Relaxed surfaces of ErIrB4 (Pbam)

Miller indices refer to the conventional cell with roughly a = 5.9 Å, b = 11.5 Å, c = 3.5 Å. A slab's termination, or an adsorbate's site, needn't be the most stable one. Unless it was free, the lattice is the bulk crystal's, which may come from another functional.

A (041) slab (80 B, 20 Er and 20 Ir atoms), relaxed in r2SCAN:
120
Lattice="5.9313 0 0 0 18.2613 0 0 0 25.3293" pbc="T T F"
B 0.057 9.126 7.795
B 4.344 9.1 7.78
B 4.553 18.231 7.78
B 2.909 18.257 7.795
B 5.27 4.657 7.897
B 3.627 13.788 7.897
Er 3.743 2.535 7.98
Er 5.154 11.665 7.98
B 2.205 4.736 8.104
Ir 5.171 7.149 8.058
B 0.761 13.867 8.104
Ir 3.726 16.28 8.058
Er 2.195 7.536 8.331
Er 0.771 16.667 8.331
B 3.782 5.2 8.408
B 0.724 5.396 8.425
B 5.115 14.331 8.408
B 2.242 14.527 8.425
Ir 0.898 3.108 8.485
Ir 2.068 12.238 8.485
B 1.665 0.949 8.585
B 5.794 0.919 8.59
B 1.301 10.08 8.585
B 3.103 10.05 8.59
B 4.196 6.347 9.846
B 4.701 15.478 9.846
B 5.27 1.922 9.945
B 0.167 6.392 9.902
B 3.627 11.052 9.945
B 2.799 15.523 9.902
B 2.15 2.052 10.127
B 0.816 11.183 10.127
Ir 5.062 4.358 10.217
Ir 3.835 13.488 10.217
Er 5.166 8.944 10.29
Er 3.731 18.074 10.29
Ir 0.86 0.218 10.624
Ir 2.106 9.349 10.624
B 3.787 2.454 10.669
Er 2.184 4.704 10.68
B 5.11 11.585 10.669
Er 0.781 13.835 10.68
B 0.661 2.579 10.838
B 2.304 11.71 10.838
B 1.245 7.294 10.946
B 3.119 7.266 10.917
B 1.72 16.424 10.946
B 5.778 16.397 10.917
B 0.141 3.646 12.148
B 4.196 3.611 12.107
B 4.701 12.742 12.107
B 2.824 12.777 12.148
B 3.626 8.296 12.24
B 5.271 17.426 12.24
Ir 5.056 1.56 12.437
B 0.817 8.436 12.385
Ir 3.841 10.69 12.437
B 2.149 17.567 12.385
Er 5.144 6.185 12.453
Er 3.753 15.316 12.453
Er 2.178 1.962 12.876
Ir 2.09 6.588 12.892
B 5.114 8.842 12.944
Er 0.787 11.093 12.876
Ir 0.876 15.718 12.892
B 3.783 17.973 12.944
B 2.305 8.983 13.09
B 0.66 18.113 13.09
B 1.23 4.537 13.223
B 3.107 4.501 13.181
B 5.79 13.632 13.181
B 1.736 13.667 13.223
B 0.154 0.882 14.412
B 4.211 0.854 14.383
B 2.812 10.012 14.412
B 4.686 9.984 14.383
B 3.627 5.568 14.491
B 5.27 14.699 14.491
Er 5.15 3.443 14.649
Er 3.747 12.574 14.649
B 0.821 5.694 14.66
Ir 3.826 7.93 14.706
B 2.144 14.824 14.66
Ir 5.071 17.06 14.706
Er 0.765 8.334 15.04
Er 2.2 17.465 15.04
Ir 2.097 3.79 15.112
Ir 0.869 12.92 15.112
B 5.116 6.096 15.202
B 3.781 15.226 15.202
B 3.132 1.755 15.427
B 2.304 6.226 15.384
B 5.765 10.886 15.427
B 0.661 15.357 15.384
B 1.23 1.8 15.483
B 1.735 10.931 15.483
B 2.829 7.228 16.74
B 4.63 7.199 16.744
B 4.267 16.329 16.744
B 0.137 16.359 16.74
Ir 3.863 5.04 16.844
Ir 5.034 14.17 16.844
B 3.689 2.752 16.904
B 0.816 2.947 16.921
B 5.208 11.882 16.904
B 2.149 12.078 16.921
Er 5.161 0.611 16.999
Er 3.736 9.742 16.999
B 5.17 3.412 17.225
B 3.727 12.542 17.225
Ir 2.205 0.999 17.271
Er 0.777 5.613 17.349
Ir 0.76 10.129 17.271
Er 2.188 14.744 17.349
B 2.305 3.491 17.432
B 0.661 12.621 17.432
B 1.587 8.178 17.549
B 5.874 8.152 17.534
B 1.378 17.308 17.549
B 3.022 17.283 17.534

A (211) slab (80 B, 20 Er and 20 Ir atoms), relaxed in r2SCAN:
120
Lattice="9.2404 0 0 2.7166 11.7401 0 0 0 25.3636" pbc="T T F"
B 8.185 5.779 7.73
B 3.82 5.675 7.844
B 7.978 7.429 7.767
B 7.31 11.611 7.805
B 4.369 1.489 7.869
Er 10.667 6.978 7.937
B 2.829 11.693 7.932
Er 7.01 1.118 8.029
Ir 6.103 6.433 8.038
B 3.33 8.83 8.026
Ir 2.532 0.403 8.096
B 8.979 3.073 8.175
B 4.041 7.31 8.224
Er 6.095 9.296 8.326
Er 2.467 3.386 8.405
B 3.755 10.388 8.441
B 0.431 1.52 8.457
B 4.853 4.51 8.477
B 9.309 4.713 8.539
Ir 10.77 9.879 8.472
B 8.774 8.749 8.584
B 8.455 10.557 8.604
B 5.102 2.823 8.721
Ir 7.167 3.982 8.665
B 1.62 1.187 9.924
B 10.329 5.225 9.948
B 5.546 5.386 9.932
B 5.258 7.143 9.903
B 4.617 11.071 9.911
B 9.35 11.228 9.977
Ir 3.306 6.024 10.07
B 9.904 8.432 10.074
Ir 8.976 0.086 10.238
B 6.263 2.592 10.186
Er 4.305 0.68 10.333
Er 7.933 6.534 10.263
B 10.583 6.902 10.629
Ir 7.917 9.438 10.626
B 6.929 1.043 10.736
Er 8.925 2.955 10.746
Er 3.305 8.859 10.667
Ir 4.359 3.541 10.844
B 10.206 9.997 10.82
B 2.046 4.133 10.897
B 6.535 4.322 10.895
B 5.981 8.338 10.936
B 2.348 2.407 11.004
B 5.7 10.181 10.966
B 2.887 4.988 12.149
B 2.564 6.7 12.128
B 11.151 10.654 12.143
B 8.166 0.741 12.181
B 7.579 4.752 12.252
Ir 9.8 5.562 12.252
B 7.196 8.017 12.346
B 6.632 10.818 12.293
B 3.543 2.179 12.439
Er 5.213 6.137 12.435
Er 1.584 0.242 12.488
Ir 8.934 11.369 12.451
Er 6.209 2.52 12.929
B 7.879 6.478 12.924
Er 9.838 8.415 12.875
Ir 5.204 9.028 12.913
B 4.225 0.64 13.018
Ir 1.621 3.095 13.111
B 3.843 3.904 13.111
B 7.507 9.579 13.07
B 8.858 1.957 13.235
B 8.534 3.669 13.215
B 3.256 7.916 13.183
B 2.987 9.743 13.221
B 5.441 0.319 14.428
B 9.074 6.25 14.359
B 8.438 10.216 14.398
B 4.887 4.335 14.469
B 9.376 4.524 14.467
Ir 7.063 5.116 14.52
B 3.933 10.4 14.544
Er 2.497 5.701 14.618
B 4.493 7.614 14.628
B 0.838 1.754 14.735
Ir 6.222 10.959 14.738
Er 10.833 11.538 14.696
Er 7.117 7.976 15.031
Er 3.489 2.123 15.101
Ir 2.445 8.571 15.125
B 5.159 6.065 15.178
B 1.518 0.225 15.29
Ir 8.116 2.633 15.294
B 5.876 3.271 15.431
B 1.092 3.432 15.415
B 9.802 7.47 15.439
B 4.788 9.169 15.386
B 6.164 1.514 15.46
B 9.522 9.326 15.453
B 6.32 5.833 16.642
Ir 4.255 4.675 16.699
B 2.113 3.944 16.825
B 5.683 9.84 16.76
B 5.365 11.648 16.779
B 6.568 4.147 16.887
B 1.751 7.137 16.906
B 10.384 10.009 16.923
Ir 3.368 10.518 16.892
Er 8.955 5.27 16.958
Er 8.043 11.101 17.037
B 7.38 1.347 17.14
B 2.442 5.583 17.189
Ir 5.319 2.224 17.325
Er 4.412 7.539 17.335
Ir 8.89 8.253 17.268
B 10.809 11.567 17.338
Er 0.755 1.679 17.427
B 2.068 8.704 17.431
B 7.601 2.981 17.52
B 7.053 7.168 17.495
B 3.444 1.227 17.597
B 3.237 2.878 17.634
B 6.828 8.786 17.559

A (121) slab (64 B, 16 Er and 16 Ir atoms), relaxed in r2SCAN with the first 34 atoms held:
96
Lattice="6.9088 0 0 -3.2754 13.0254 0 0 0 26.0161" pbc="T T F"
B 4.758 3.278 11.088
B 6.037 2.137 11.349
Ir 3.286 10.257 11.446
B 4.305 4.886 11.631
Ir 4.016 1.056 11.746
B 1.064 9.401 11.826
B 2.212 8.128 11.929
Ir 2.535 3.447 12.009
B -1.03 12.642 12.124
Ir -0.011 7.271 12.309
B 0.514 2.366 12.406
B 1.793 1.225 12.667
B 5.243 5.846 12.771
B 1.516 10.757 12.847
Er 3.219 12.865 12.778
B 3.491 8.555 13.019
Er -1.144 10.091 13.032
B 0.578 12.239 12.997
B 0.88 3.869 13.447
Er 2.603 6.017 13.412
B 4.877 7.553 13.426
B -0.057 5.352 13.597
Er 5.149 3.243 13.667
B 3.125 10.262 13.673
B 2.941 1.858 13.777
B 4.22 0.716 14.038
Ir 1.47 8.837 14.136
B 2.489 3.466 14.321
Ir -1.076 12.661 14.435
B -0.753 7.98 14.515
B 0.395 6.707 14.618
Ir 0.718 2.027 14.698
B 4.062 11.222 14.813
Ir 5.081 5.851 14.998
B 0.166 11.445 7.843
Er 2.43 12.936 7.811
Er -0.687 8.927 8.097
B 1.496 10.528 8.191
B 4.556 6.715 8.283
Er 1.933 6.062 8.371
B 3.704 8.109 8.379
B -0.118 12.952 8.433
B -0.471 4.616 8.456
B 0.834 3.624 8.784
B -0.763 6.31 8.834
Ir -1.785 11.612 8.753
B 2.924 10.852 9.016
B 4.053 9.561 9.108
Ir 5.934 2.583 9.178
Ir 4.425 4.882 9.324
B 4.032 1.094 9.379
Ir 1.885 8.783 9.436
B 2.33 3.826 9.638
B 3.637 2.707 9.841
Er 1.448 1.278 9.984
B 0.231 7.287 10.008
B 3.338 12.191 10.158
B 5.661 0.645 10.289
B -1.624 9.968 10.35
Er 0.684 11.501 10.464
B 2.691 5.278 10.749
B -0.205 8.968 10.711
Er 4.432 7.434 10.774
B 1.771 6.792 10.89
B -1.986 11.677 10.964
Er 0.059 4.707 11.053
B 5.657 0.944 15.063
B -3.217 12.863 15.348
B 3.417 4.479 15.42
Er 1.447 11.414 15.392
B -0.275 9.336 15.522
Er 3.89 8.628 15.686
B -1.175 10.841 15.698
B 1.642 7.135 15.754
Er 0.756 4.629 16.105
B 3.033 6.171 16.147
B 6.06 2.413 16.268
Er 3.413 1.715 16.406
B 5.175 3.902 16.482
B 1.283 8.784 16.455
B 1.146 0.373 16.691
Ir -0.48 7.417 16.816
B -0.811 12.281 16.791
B 0.743 2.023 17.089
Ir 4.031 11.19 17.097
Ir 5.791 0.421 17.194
B 5.493 5.354 17.239
B 4.334 6.548 17.268
Ir 3.311 4.444 17.544
B 2.286 9.791 17.563
B 0.704 12.467 17.645
B 1.848 3.149 17.763
B 4.832 8.046 17.998
B 1.965 11.423 17.979
B 3.885 9.415 18.146
Er -0.359 10.035 18.082

A (111) slab (64 B, 16 Er and 16 Ir atoms), relaxed in r2SCAN with the first 36 atoms held:
96
Lattice="6.9088 0 0 1.8167 11.9126 0 0 0 27.0689" pbc="T T F"
B 3.854 1.308 11.382
B 2.941 4.06 11.545
B 6.608 11.743 11.571
B 2.489 5.749 11.712
Ir 5.081 8.226 11.833
Er 3.948 11.136 11.901
B 4.22 3.007 12.057
B 1.674 9.637 12.235
Ir 0.718 4.433 12.404
B 8.217 11.448 12.487
B 3.426 6.942 12.606
Ir 2.199 2.044 12.688
B 3.06 8.752 12.857
B 5.606 3.469 13.035
Er 7.695 7.254 13.191
Ir 6.562 10.164 13.259
B 0.429 0.727 13.381
B 6.885 2.417 13.548
B 5.035 6.647 13.521
B 5.972 5.168 13.71
B 4.339 9.415 13.823
Er 4.677 1.092 13.968
Er 3.332 4.608 14.065
B 5.487 8.198 14.21
B 2.037 0.532 14.323
B 1.124 3.283 14.486
B 4.791 10.966 14.512
B 7.581 4.973 14.652
Ir 3.264 7.449 14.774
Er 2.131 10.359 14.842
B 2.404 2.231 14.998
B 6.766 8.86 15.176
Ir 5.81 3.657 15.345
B 6.4 10.671 15.428
B 1.61 6.165 15.546
Ir 0.382 1.267 15.629
B 1.744 8.113 7.951
B 2.645 6.751 8.124
B 7.965 10.943 8.109
Er 1.342 2.635 8.249
Er 6.932 6.206 8.273
B 2.136 9.757 8.259
B 6.576 0.616 8.658
B 5.691 2.09 8.688
B 4.631 4.801 8.653
B 4.276 6.474 8.729
B 6.011 3.772 8.923
Ir 6.99 9.067 8.915
Er 5.776 11.911 9.008
B 3.474 10.452 9.23
B 1.321 0.291 9.392
Ir 2.558 5.156 9.468
B 5.27 7.745 9.578
Ir 4.038 2.835 9.701
B 4.88 9.532 9.826
B 7.4 4.304 10.019
Er 2.661 8.11 10.269
Ir 8.424 10.944 10.349
B 2.266 1.518 10.382
B 1.764 3.202 10.614
B 6.831 7.426 10.588
B 7.749 5.924 10.755
B 6.138 10.194 10.873
Er 6.506 1.827 11.093
Er 5.133 5.393 11.158
B 7.295 8.976 11.257
B 1.261 7.988 15.799
B 3.803 2.688 15.975
Er 5.834 6.462 16.021
Ir 4.765 9.369 16.211
B 7.363 11.856 16.307
B 5.139 1.675 16.472
B 3.204 5.859 16.461
B 4.147 4.384 16.656
Er 2.83 0.284 16.839
B 2.531 8.682 16.788
Er 1.473 3.842 17.093
B 3.679 7.399 17.172
B 2.071 11.701 17.347
B 2.999 10.241 17.467
B 6.226 2.51 17.608
B 5.756 4.171 17.65
Ir 1.328 6.701 17.715
Er 7.222 9.571 17.884
B 0.604 1.451 18.009
B 5.044 8.103 18.146
Ir 3.884 2.8 18.224
B 6.612 5.504 18.316
Ir 5.336 0.488 18.416
B 4.581 9.961 18.432
B 6.359 7.114 18.553
B 2.109 1.844 18.748
Ir 3.056 8.525 18.878
Er 4.052 5.663 18.954
B 5.52 11.255 19.063
B 3.467 0.997 19.299
